Relaxed structures: P3121 BeF2(10-10) on Fm-3m KI(110)

3 cells of BeF2(10-10) on 2 of KI(110), with [0001] along [1-10]; the film is strained by +1.4% and −2.6% in the plane and +0.7% along its normal. The learned potential PET-MAD placed the film on the substrate, for up to three pairs of terminations. DFT then relaxed up to 6 Å on each side of the interface, with the rest of the substrate held and the rest of the film rigid, and the same atoms of each slab alone.

The interface (45 Be, 90 F, 16 I and 16 K atoms), relaxed in r2SCAN+rVV10:
167
Lattice="4.9589 0 0 0 14.0258 0 0 0 53.76" pbc="T T F"
I 2.484 0 7.45
I 2.484 7.013 7.45
K 2.48 3.503 7.562
K 2.48 10.516 7.562
K 0.004 0.001 9.871
I 0 3.508 9.913
K 0.004 7.014 9.871
I 0 10.521 9.913
I 2.479 0 12.389
K 2.479 3.506 12.389
I 2.479 7.013 12.389
K 2.479 10.519 12.389
K 0 0 14.869
I 0 3.506 14.869
K 0 7.013 14.869
I 0 10.519 14.869
I 2.479 0 17.348
K 2.479 3.506 17.348
I 2.479 7.013 17.348
K 2.479 10.519 17.348
K 0 0 19.828
I 0 3.506 19.828
K 0 7.013 19.828
I 0 10.519 19.828
I 2.357 14.008 22.224
I 2.595 7.013 22.258
K 2.43 10.533 22.334
K 2.595 3.459 22.383
K 0.255 6.693 24.665
K 4.657 13.98 24.695
I 0.236 3.226 24.906
I 4.843 10.636 24.87
F 2.261 5.677 25.984
F 1.499 13.841 26.362
F 3.439 1.349 26.875
F 1.025 8.324 27.009
F 4.406 6.114 27.083
Be 4.25 2.603 27.212
Be 2.976 5.321 27.217
F 2.678 10.611 27.209
Be 3.985 11.439 27.181
Be 2.574 0.089 27.314
F 3.651 12.925 27.267
F 3.395 3.822 27.539
F 3.49 8.345 27.487
Be 4.765 7.521 27.642
Be 2.219 9.171 27.652
F 0.137 11.147 28.231
F 0.33 2.232 28.307
F 2.149 5.729 28.534
F 2.081 0.408 28.768
F 0.145 7.231 29.069
F 1.817 9.421 29.118
Be 0.943 1.263 29.39
Be 1.001 6.035 29.537
Be 0.772 10.497 29.525
F 0.067 4.844 29.924
F 4.829 0.296 29.972
F 4.546 9.749 30.12
F 1.519 2.089 30.589
F 1.472 11.41 30.58
F 1.537 6.628 30.826
F 3.809 2.944 31.106
F 3.756 12.314 31.134
F 3.787 7.644 31.244
Be 4.401 4.363 31.266
Be 4.313 13.757 31.321
Be 4.218 9.09 31.46
Be 2.649 2.073 31.665
Be 2.61 11.407 31.678
F 3.276 5.261 31.834
Be 2.718 6.685 31.764
F 3.169 0.631 31.854
F 3.086 9.974 32.022
F 0.502 4.403 32.377
F 0.502 9.079 32.377
F 0.502 13.754 32.377
F 2.158 2.612 33.049
F 2.158 7.287 33.049
F 2.158 11.962 33.049
Be 1.004 3.518 33.534
Be 1.004 8.194 33.534
Be 1.004 12.869 33.534
F 4.818 2.598 34.019
F 4.818 7.273 34.019
F 4.818 11.948 34.019
F 1.497 4.403 34.695
F 1.497 9.078 34.695
F 1.497 13.753 34.695
F 3.781 0.619 35.17
F 3.781 5.295 35.17
F 3.781 9.97 35.17
Be 4.306 2.054 35.367
Be 4.306 6.729 35.367
Be 4.306 11.405 35.367
Be 2.653 4.393 35.724
Be 2.653 9.068 35.724
Be 2.653 13.744 35.724
F 3.173 2.955 35.916
F 3.173 7.63 35.916
F 3.173 12.306 35.916
F 0.502 2.066 36.4
F 0.502 6.741 36.4
F 0.502 11.416 36.4
F 2.158 0.274 37.072
F 2.158 4.95 37.072
F 2.158 9.625 37.072
Be 1.004 1.181 37.557
Be 1.004 5.856 37.557
Be 1.004 10.531 37.557
F 4.818 0.26 38.042
F 4.818 4.935 38.042
F 4.818 9.611 38.042
F 1.497 2.065 38.718
F 1.497 6.741 38.718
F 1.497 11.416 38.718
F 3.781 2.957 39.193
F 3.781 7.632 39.193
F 3.781 12.308 39.193
Be 4.306 4.392 39.39
Be 4.306 9.067 39.39
Be 4.306 13.742 39.39
Be 2.653 2.056 39.748
Be 2.653 6.731 39.748
Be 2.653 11.406 39.748
F 3.173 0.617 39.939
F 3.173 5.293 39.939
F 3.173 9.968 39.939
F 0.502 4.403 40.423
F 0.502 9.079 40.423
F 0.502 13.754 40.423
F 2.149 2.602 41.1
F 2.149 7.277 41.1
F 2.149 11.952 41.1
Be 1.019 3.538 41.587
Be 1.019 8.213 41.587
Be 1.019 12.889 41.587
F 4.824 2.655 42.128
F 4.824 7.331 42.128
F 4.824 12.006 42.128
F 1.548 4.457 42.711
F 1.548 9.132 42.711
F 1.548 13.808 42.711
F 3.802 0.676 43.328
F 3.802 5.351 43.328
F 3.802 10.026 43.328
Be 4.298 2.13 43.474
Be 4.298 6.805 43.474
Be 4.298 11.481 43.474
Be 2.648 4.441 43.807
Be 2.648 9.116 43.807
Be 2.648 13.791 43.807
F 3.163 3.012 44.001
F 3.163 7.687 44.001
F 3.163 12.362 44.001
F 0.503 2.126 44.508
F 0.503 6.801 44.508
F 0.503 11.477 44.508
F 2.018 0.253 45.13
F 2.018 4.928 45.13
F 2.018 9.603 45.13
Be 0.729 0.953 45.456
Be 0.729 5.628 45.456
Be 0.729 10.304 45.456
F 4.681 0.478 46.31
F 4.681 5.153 46.31
F 4.681 9.828 46.31

The strained slab of P3121 BeF2(10-10) alone (45 Be and 90 F atoms), relaxed in r2SCAN+rVV10:
135
Lattice="4.9589 0 0 0 14.0258 0 0 0 33.6" pbc="T T F"
F 1.704 5.389 6.877
F 1.206 0.003 7.096
F 4.067 6.367 7.138
F 1.179 8.457 7.248
F 3.335 1.505 7.266
F 2.839 10.711 7.343
Be 2.92 5.393 7.651
Be 2.432 0.29 7.788
F 3.706 3.968 7.761
Be 4.866 7.525 7.756
Be 4.112 2.579 7.918
Be 2.352 9.237 7.909
Be 3.811 11.683 7.938
F 3.458 13.096 7.907
F 3.718 8.577 7.99
F 0.082 11.316 8.718
F 0.224 2.24 8.902
F 0.38 7.044 9.124
F 2.49 5.626 9.217
F 2.198 0.698 9.312
F 1.913 9.662 9.345
Be 0.948 1.312 9.945
Be 1.162 6 9.917
Be 0.815 10.558 9.93
F 4.915 0.231 10.427
F 0.203 4.83 10.369
F 4.672 9.709 10.52
F 1.482 11.45 11.021
F 1.434 2.151 11.153
F 1.482 6.757 11.231
F 3.779 3.005 11.511
F 3.779 7.677 11.617
F 3.759 12.333 11.574
Be 4.437 4.413 11.675
Be 4.333 13.767 11.77
Be 4.264 9.094 11.862
Be 2.656 2.121 12.116
Be 2.619 11.427 12.122
F 3.285 5.325 12.187
Be 2.687 6.739 12.154
F 3.198 0.674 12.252
F 3.122 9.996 12.393
F 0.511 4.407 12.828
F 0.511 9.082 12.828
F 0.511 13.757 12.828
F 2.167 2.615 13.5
F 2.167 7.29 13.5
F 2.167 11.966 13.5
Be 1.013 3.522 13.985
Be 1.013 8.197 13.985
Be 1.013 12.872 13.985
F 4.827 2.601 14.47
F 4.827 7.276 14.47
F 4.827 11.951 14.47
F 1.506 4.406 15.146
F 1.506 9.081 15.146
F 1.506 13.757 15.146
F 3.79 0.623 15.621
F 3.79 5.298 15.621
F 3.79 9.973 15.621
Be 4.315 2.057 15.818
Be 4.315 6.732 15.818
Be 4.315 11.408 15.818
Be 2.663 4.396 16.175
Be 2.663 9.072 16.175
Be 2.663 13.747 16.175
F 3.182 2.958 16.367
F 3.182 7.633 16.367
F 3.182 12.309 16.367
F 0.511 2.069 16.851
F 0.511 6.744 16.851
F 0.511 11.419 16.851
F 2.167 0.278 17.523
F 2.167 4.953 17.523
F 2.167 9.628 17.523
Be 1.013 1.184 18.008
Be 1.013 5.859 18.008
Be 1.013 10.535 18.008
F 4.827 0.263 18.493
F 4.827 4.939 18.493
F 4.827 9.614 18.493
F 1.506 2.068 19.169
F 1.506 6.744 19.169
F 1.506 11.419 19.169
F 3.79 2.96 19.644
F 3.79 7.636 19.644
F 3.79 12.311 19.644
Be 4.315 4.395 19.841
Be 4.315 9.07 19.841
Be 4.315 13.745 19.841
Be 2.663 2.059 20.198
Be 2.663 6.734 20.198
Be 2.663 11.409 20.198
F 3.182 0.621 20.39
F 3.182 5.296 20.39
F 3.182 9.971 20.39
F 0.511 4.407 20.874
F 0.511 9.082 20.874
F 0.511 13.757 20.874
F 2.158 2.605 21.551
F 2.158 7.28 21.551
F 2.158 11.956 21.551
Be 1.028 3.541 22.038
Be 1.028 8.216 22.038
Be 1.028 12.892 22.038
F 4.834 2.659 22.579
F 4.834 7.334 22.579
F 4.834 12.009 22.579
F 1.557 4.46 23.162
F 1.557 9.136 23.162
F 1.557 13.811 23.162
F 3.811 0.679 23.779
F 3.811 5.354 23.779
F 3.811 10.029 23.779
Be 4.307 2.133 23.925
Be 4.307 6.809 23.925
Be 4.307 11.484 23.925
Be 2.657 4.444 24.258
Be 2.657 9.119 24.258
Be 2.657 13.794 24.258
F 3.172 3.015 24.451
F 3.172 7.69 24.451
F 3.172 12.365 24.451
F 0.512 2.129 24.959
F 0.512 6.805 24.959
F 0.512 11.48 24.959
F 2.027 0.256 25.581
F 2.027 4.931 25.581
F 2.027 9.606 25.581
Be 0.738 0.956 25.907
Be 0.738 5.631 25.907
Be 0.738 10.307 25.907
F 4.69 0.481 26.761
F 4.69 5.156 26.761
F 4.69 9.832 26.761

The interface (45 Be, 90 F, 16 I and 16 K atoms), relaxed in r2SCAN+rVV10:
167
Lattice="4.9589 0 0 0 14.0258 0 0 0 51.84" pbc="T T F"
I 2.484 0 6.658
I 2.484 7.013 6.658
K 2.48 3.503 6.771
K 2.48 10.516 6.771
K 0.004 0.001 9.079
I 0 3.508 9.122
K 0.004 7.014 9.079
I 0 10.521 9.122
I 2.479 0 11.598
K 2.479 3.506 11.598
I 2.479 7.013 11.598
K 2.479 10.519 11.598
K 0 0 14.077
I 0 3.506 14.077
K 0 7.013 14.077
I 0 10.519 14.077
I 2.479 0 16.557
K 2.479 3.506 16.557
I 2.479 7.013 16.557
K 2.479 10.519 16.557
K 0 0 19.036
I 0 3.506 19.036
K 0 7.013 19.036
I 0 10.519 19.036
I 2.471 0.069 21.398
I 2.431 7.083 21.505
K 2.636 10.533 21.506
K 2.314 3.626 21.598
K 4.923 0.111 23.845
K 4.777 7.134 24.182
I 1.017 10.831 24.43
I 4.013 3.515 24.573
F 2.49 0.32 24.98
F 1.746 5.844 25.116
F 3.421 8.724 25.521
Be 2.361 4.938 26.06
Be 2.374 9.491 26.16
Be 2.247 0.274 26.379
F 1.517 3.864 26.816
F 1.278 8.592 26.802
F 1.168 13.397 26.888
F 3.16 5.704 27.158
F 2.884 10.465 27.302
F 3.041 1.01 27.401
F 0.369 1.882 27.946
F 0.382 6.57 27.983
F 0.225 11.283 27.954
Be 0.853 3.377 28.1
Be 0.758 8.062 28.129
Be 0.723 12.694 28.223
Be 4.126 5.688 28.345
Be 3.998 10.353 28.362
Be 4.157 1.038 28.503
F 4.614 4.23 28.561
F 4.484 8.905 28.555
F 4.556 13.6 28.767
F 1.903 3.399 29.233
F 1.9 12.729 29.203
F 1.827 8.148 29.254
F 3.486 6.253 29.645
F 3.517 10.883 29.747
F 3.598 1.618 29.793
Be 2.421 2.469 30.327
Be 2.4 7.157 30.288
Be 2.422 11.791 30.322
F 1.306 1.508 30.809
F 1.287 6.208 30.816
F 1.27 10.892 30.817
F 2.948 3.308 31.488
F 2.948 7.983 31.488
F 2.948 12.658 31.488
F 0.273 4.2 31.962
F 0.273 8.875 31.962
F 0.273 13.55 31.962
Be 0.797 0.959 32.159
Be 0.797 5.634 32.159
Be 0.797 10.309 32.159
Be 4.104 3.298 32.517
Be 4.104 7.973 32.517
Be 4.104 12.649 32.517
F 4.624 1.86 32.709
F 4.624 6.535 32.709
F 4.624 11.21 32.709
F 1.952 0.971 33.192
F 1.952 5.646 33.192
F 1.952 10.321 33.192
F 3.608 3.854 33.864
F 3.608 8.53 33.864
F 3.608 13.205 33.864
Be 2.454 0.086 34.349
Be 2.454 4.761 34.349
Be 2.454 9.436 34.349
F 1.31 3.84 34.835
F 1.31 8.516 34.835
F 1.31 13.191 34.835
F 2.948 0.97 35.511
F 2.948 5.645 35.511
F 2.948 10.321 35.511
F 0.273 1.862 35.985
F 0.273 6.537 35.985
F 0.273 11.213 35.985
Be 0.797 3.296 36.182
Be 0.797 7.972 36.182
Be 0.797 12.647 36.182
Be 4.104 0.96 36.54
Be 4.104 5.636 36.54
Be 4.104 10.311 36.54
F 4.624 4.198 36.731
F 4.624 8.873 36.731
F 4.624 13.548 36.731
F 1.952 3.308 37.215
F 1.952 7.984 37.215
F 1.952 12.659 37.215
F 3.608 1.517 37.887
F 3.608 6.192 37.887
F 3.608 10.867 37.887
Be 2.454 2.423 38.373
Be 2.454 7.099 38.373
Be 2.454 11.774 38.373
F 1.31 1.503 38.858
F 1.31 6.178 38.858
F 1.31 10.853 38.858
F 2.948 3.308 39.534
F 2.948 7.983 39.534
F 2.948 12.658 39.534
F 0.273 4.2 40.008
F 0.273 8.875 40.008
F 0.273 13.55 40.008
Be 0.822 0.956 40.207
Be 0.822 5.631 40.207
Be 0.822 10.307 40.207
Be 4.1 3.29 40.563
Be 4.1 7.965 40.563
Be 4.1 12.64 40.563
F 4.66 1.864 40.772
F 4.66 6.539 40.772
F 4.66 11.215 40.772
F 2.014 0.993 41.2
F 2.014 5.669 41.2
F 2.014 10.344 41.2
F 3.531 3.784 41.91
F 3.531 8.459 41.91
F 3.531 13.135 41.91
Be 2.49 0.136 42.397
Be 2.49 4.812 42.397
Be 2.49 9.487 42.397
F 1.234 4.204 43.018
F 1.234 8.879 43.018
F 1.234 13.555 43.018
F 3.199 1.036 43.458
F 3.199 5.711 43.458
F 3.199 10.386 43.458
F 0.145 2.411 44.329
F 0.145 7.086 44.329
F 0.145 11.761 44.329
Be 4.346 1.161 44.39
Be 4.346 5.837 44.39
Be 4.346 10.512 44.39
Be 1.066 3.67 44.515
Be 1.066 8.346 44.515
Be 1.066 13.021 44.515
F 0.04 0.066 45.138
F 0.04 4.741 45.138
F 0.04 9.416 45.138
F 2.342 3.452 45.153
F 2.342 8.127 45.153
F 2.342 12.802 45.153

The strained slab of P3121 BeF2(10-10) alone (45 Be and 90 F atoms), relaxed in r2SCAN+rVV10:
135
Lattice="4.9589 0 0 0 14.0258 0 0 0 33.6" pbc="T T F"
F 3.664 4.208 7.03
F 3.716 8.761 7.128
F 3.762 13.192 7.27
Be 2.676 4.626 7.924
Be 2.703 9.241 7.961
Be 2.745 13.814 8.001
F 1.424 3.869 8.292
F 1.417 8.531 8.297
F 1.401 13.219 8.311
F 2.988 1.017 8.875
F 2.91 5.756 8.928
F 2.923 10.396 8.939
F 0.311 1.917 9.437
F 0.279 6.589 9.435
F 0.276 11.266 9.453
Be 0.796 3.364 9.605
Be 0.796 8.023 9.61
Be 0.79 12.698 9.624
Be 4.119 1.04 9.944
Be 4.086 5.718 9.946
Be 4.095 10.382 9.962
F 4.565 4.25 10.056
F 4.591 8.923 10.096
F 4.609 13.612 10.139
F 1.874 3.399 10.725
F 1.898 8.038 10.711
F 1.917 12.706 10.704
F 3.564 1.59 11.273
F 3.582 6.234 11.309
F 3.582 10.898 11.322
Be 2.413 2.463 11.828
Be 2.425 7.122 11.834
Be 2.429 11.792 11.836
F 1.292 1.518 12.328
F 1.295 6.189 12.33
F 1.292 10.867 12.33
F 2.94 3.308 13.005
F 2.94 7.983 13.005
F 2.94 12.659 13.005
F 0.265 4.2 13.479
F 0.265 8.875 13.479
F 0.265 13.55 13.479
Be 0.789 0.959 13.677
Be 0.789 5.634 13.677
Be 0.789 10.31 13.677
Be 4.096 3.298 14.034
Be 4.096 7.974 14.034
Be 4.096 12.649 14.034
F 4.616 1.86 14.226
F 4.616 6.535 14.226
F 4.616 11.211 14.226
F 1.944 0.971 14.71
F 1.944 5.646 14.71
F 1.944 10.321 14.71
F 3.6 3.855 15.382
F 3.6 8.53 15.382
F 3.6 13.205 15.382
Be 2.446 0.086 15.867
Be 2.446 4.761 15.867
Be 2.446 9.436 15.867
F 1.302 3.84 16.352
F 1.302 8.516 16.352
F 1.302 13.191 16.352
F 2.94 0.97 17.028
F 2.94 5.646 17.028
F 2.94 10.321 17.028
F 0.265 1.862 17.502
F 0.265 6.537 17.502
F 0.265 11.213 17.502
Be 0.789 3.297 17.7
Be 0.789 7.972 17.7
Be 0.789 12.647 17.7
Be 4.096 0.961 18.057
Be 4.096 5.636 18.057
Be 4.096 10.311 18.057
F 4.616 4.198 18.249
F 4.616 8.873 18.249
F 4.616 13.548 18.249
F 1.944 3.309 18.733
F 1.944 7.984 18.733
F 1.944 12.659 18.733
F 3.6 1.517 19.405
F 3.6 6.192 19.405
F 3.6 10.868 19.405
Be 2.446 2.424 19.89
Be 2.446 7.099 19.89
Be 2.446 11.774 19.89
F 1.302 1.503 20.375
F 1.302 6.178 20.375
F 1.302 10.853 20.375
F 2.94 3.308 21.051
F 2.94 7.983 21.051
F 2.94 12.659 21.051
F 0.265 4.2 21.525
F 0.265 8.875 21.525
F 0.265 13.55 21.525
Be 0.814 0.956 21.724
Be 0.814 5.632 21.724
Be 0.814 10.307 21.724
Be 4.092 3.29 22.081
Be 4.092 7.965 22.081
Be 4.092 12.64 22.081
F 4.652 1.864 22.289
F 4.652 6.54 22.289
F 4.652 11.215 22.289
F 2.006 0.994 22.718
F 2.006 5.669 22.718
F 2.006 10.344 22.718
F 3.523 3.784 23.427
F 3.523 8.46 23.427
F 3.523 13.135 23.427
Be 2.482 0.137 23.914
Be 2.482 4.812 23.914
Be 2.482 9.487 23.914
F 1.226 4.205 24.535
F 1.226 8.88 24.535
F 1.226 13.555 24.535
F 3.191 1.036 24.976
F 3.191 5.711 24.976
F 3.191 10.386 24.976
F 0.137 2.411 25.847
F 0.137 7.087 25.847
F 0.137 11.762 25.847
Be 4.338 1.162 25.907
Be 4.338 5.837 25.907
Be 4.338 10.512 25.907
Be 1.058 3.67 26.032
Be 1.058 8.346 26.032
Be 1.058 13.021 26.032
F 0.032 0.066 26.655
F 2.334 3.452 26.671
F 0.032 4.741 26.655
F 2.334 8.127 26.671
F 0.032 9.416 26.655
F 2.334 12.802 26.671
